Relaxed structures from a DFT study of Cl substituting for Si at the Σ5 (310)[001] symmetric tilt grain boundary in fluorite CoSi2

They can include metastable forms and reference structures, such as a clean host or a free molecule. Learned potentials proposed many of the starting structures, and made any amorphous part.

A bicrystal and its third vector (ClCo58Si115), relaxed in r2SCAN:
174
Lattice="10.6311 0 0.0018 0 8.4046 0.0007 0.0042 0.0021 24.855" pbc="T T T"
Co 2.727 0.783 0.03
Si 3.655 7.067 0.006
Co 8.016 0.843 0.062
Si 0.06 6.962 0.963
Si 1.295 2.664 1.147
Si 9.301 2.702 1.141
Si 6.722 2.5 1.174
Si 3.935 2.687 1.155
Co 5.467 6.504 1.214
Co 7.838 4.402 1.833
Si 4.04 0.043 1.969
Si 6.634 0.029 1.978
Si 9.234 0.231 1.963
Si 1.422 0.252 1.953
Co 2.624 4.321 1.969
Co 5.314 1.775 2.719
Co 10.605 1.847 2.803
Si 1.355 5.992 2.822
Si 9.261 5.996 2.783
Si 3.974 5.963 2.872
Si 6.678 6.002 3.001
Si 9.239 3.528 3.613
Co 2.655 7.714 3.633
Si 1.336 3.505 3.662
Si 3.981 3.469 3.666
Si 6.617 3.48 3.654
Co 8.001 7.722 3.668
Co 10.597 5.183 4.447
Si 1.314 0.982 4.49
Si 3.997 0.981 4.492
Si 6.625 0.975 4.498
Si 9.306 1 4.508
Co 5.304 5.144 4.556
Co 2.656 2.644 5.339
Co 7.954 2.66 5.319
Si 1.314 6.861 5.322
Si 3.981 6.861 5.332
Si 9.306 6.87 5.342
Si 6.637 6.873 5.365
Si 1.314 4.349 6.148
Co 5.308 0.146 6.192
Co 10.623 0.146 6.173
Si 3.963 4.32 6.203
Si 6.654 4.335 6.208
Si 9.296 4.344 6.169
Si 1.321 1.822 7.026
Si 3.969 1.812 7.049
Si 9.282 1.83 7.034
Co 2.648 6.027 7.012
Co 7.976 6.042 7.019
Si 6.645 1.824 7.057
Si 1.324 7.707 7.827
Co 0.01 3.516 7.858
Co 5.317 3.514 7.891
Si 3.987 7.692 7.865
Si 6.62 7.695 7.886
Si 9.277 7.739 7.852
Co 2.612 0.946 8.749
Si 1.313 5.218 8.681
Si 3.948 5.17 8.689
Si 6.68 5.175 8.685
Si 9.338 5.234 8.659
Co 7.952 0.97 8.774
Si 3.925 2.694 9.473
Si 9.323 2.654 9.523
Co 10.63 7 9.549
Si 1.294 2.67 9.558
Si 6.645 2.738 9.628
Co 5.305 6.797 9.617
Si 3.976 0.094 10.344
Co 8.113 4.385 10.341
Si 6.589 0.093 10.377
Co 2.599 4.358 10.422
Si 1.31 0.237 10.522
Si 9.253 0.236 10.528
Si 1.369 6.182 11.115
Si 9.217 6.206 11.112
Co 5.174 1.839 11.151
Si 6.67 5.887 11.187
Si 3.906 6.065 11.179
Co 10.575 2.006 11.349
Co 10.63 4.634 12.019
Co 6.555 3.629 12.244
Si 4.235 3.77 12.218
Si 1.801 3.185 12.261
Si 8.777 3.305 12.286
Si 3.366 1.24 12.403
Si 7.001 1.337 12.412
Co 2.622 7.532 12.511
Co 7.885 7.605 12.465
Cl 10.578 1.214 13.375
Co 5.178 1.862 13.628
Si 1.321 5.681 13.567
Si 6.688 5.706 13.571
Si 9.329 5.732 13.563
Si 3.918 5.886 13.601
Co 2.765 3.991 14.275
Co 8.021 4.061 14.38
Si 1.512 8.078 14.441
Si 9.103 8.073 14.407
Si 4.032 8.365 14.404
Si 6.567 8.361 14.386
Co 0.016 6.602 15.205
Co 5.323 6.615 15.156
Si 6.62 2.452 15.297
Si 4.017 2.412 15.429
Si 1.516 2.483 15.401
Si 9.156 2.482 15.413
Co 7.981 0.699 16.044
Co 2.649 0.688 16.086
Si 1.382 4.933 16.068
Si 4.016 4.93 16.094
Si 6.662 4.942 16.095
Si 9.295 4.941 16.095
Co 0.035 3.22 16.853
Si 4.023 7.434 16.943
Si 6.634 7.432 16.931
Si 9.319 7.436 16.945
Co 5.338 3.274 17.008
Si 1.328 7.42 16.96
Si 1.343 1.533 17.802
Si 4.006 1.538 17.813
Si 6.659 1.549 17.778
Si 9.308 1.541 17.786
Co 2.683 5.757 17.762
Co 7.977 5.771 17.777
Si 1.343 4.063 18.596
Si 9.314 4.06 18.571
Co 0.01 8.272 18.618
Co 5.334 8.27 18.639
Si 3.992 4.088 18.662
Si 6.667 4.1 18.658
Co 2.665 2.377 19.465
Co 7.987 2.391 19.463
Si 1.355 6.585 19.466
Si 3.998 6.588 19.502
Si 6.668 6.6 19.498
Si 9.309 6.59 19.465
Si 1.366 0.673 20.3
Si 4.019 0.721 20.336
Si 6.65 0.723 20.323
Si 9.309 0.704 20.278
Co 10.624 4.881 20.252
Co 5.322 4.902 20.371
Si 1.288 3.169 21.103
Si 9.338 3.183 21.126
Si 3.936 3.248 21.15
Si 6.699 3.247 21.154
Co 2.683 7.444 21.21
Co 8.031 7.47 21.198
Si 1.327 5.747 21.889
Si 6.746 5.713 21.938
Co 0.009 1.382 21.999
Si 9.34 5.728 21.955
Co 5.323 1.627 22.077
Si 3.961 5.665 22.094
Co 2.465 4.045 22.816
Si 4.036 8.319 22.824
Si 6.663 8.32 22.793
Co 8.083 4.059 22.892
Si 1.363 8.129 23.011
Si 9.36 8.116 23.014
Si 1.418 2.177 23.56
Si 9.257 2.191 23.55
Si 6.739 2.353 23.624
Si 3.944 2.54 23.631
Co 5.455 6.563 23.578
Co 0.086 6.296 23.74
Co 10.616 3.737 24.403
Si 6.384 4.638 24.664
Co 4.048 4.788 24.685
Si 1.807 5.156 24.83
Si 8.878 5.309 24.779
Si 7.254 7.15 24.831
